Relaxed crystal structures

NbS2ICl (P-1), relaxed in r2SCAN+rVV10:
{"group": "P-1", "cell": {"a": 6.458, "b": 6.811, "c": 7.131, "alpha": 87.33, "beta": 68.94, "gamma": 60.71}, "sites": [["Nb", "2i", 0.1378, 0.1127, 0.4997], ["S", "2i", 0.1199, 0.9738, 0.1915], ["S", "2i", 0.2093, 0.7489, 0.6295], ["I", "2i", 0.2392, 0.4378, 0.2387], ["Cl", "2i", 0.3793, 0.1401, 0.7153]]}

Tl5Nb2S4Br9 (Immm), relaxed in r2SCAN+rVV10:
{"group": "Immm", "cell": {"a": 7.146, "b": 10.108, "c": 15.907}, "sites": [["Tl", "2a", 0, 0, 0], ["Tl", "8l", 0, 0.282, 0.3364], ["Nb", "4j", 0.5, 0, 0.4098], ["S", "8n", 0.2493, 0.4005, 0], ["Br", "2b", 0, 0.5, 0.5], ["Br", "8l", 0, 0.2343, 0.1353], ["Br", "8m", 0.2495, 0, 0.2842]]}

Rb2AgNbS4 (Fddd), relaxed in r2SCAN+rVV10:
{"group": "Fddd", "origin": 2, "cell": {"a": 5.907, "b": 13.47, "c": 23.301}, "sites": [["Rb", "16g", 0.125, 0.125, 0.4444], ["Ag", "8a", 0.125, 0.125, 0.125], ["Nb", "8b", 0.125, 0.125, 0.625], ["S", "32h", 0.0915, 0.2738, 0.9321]]}
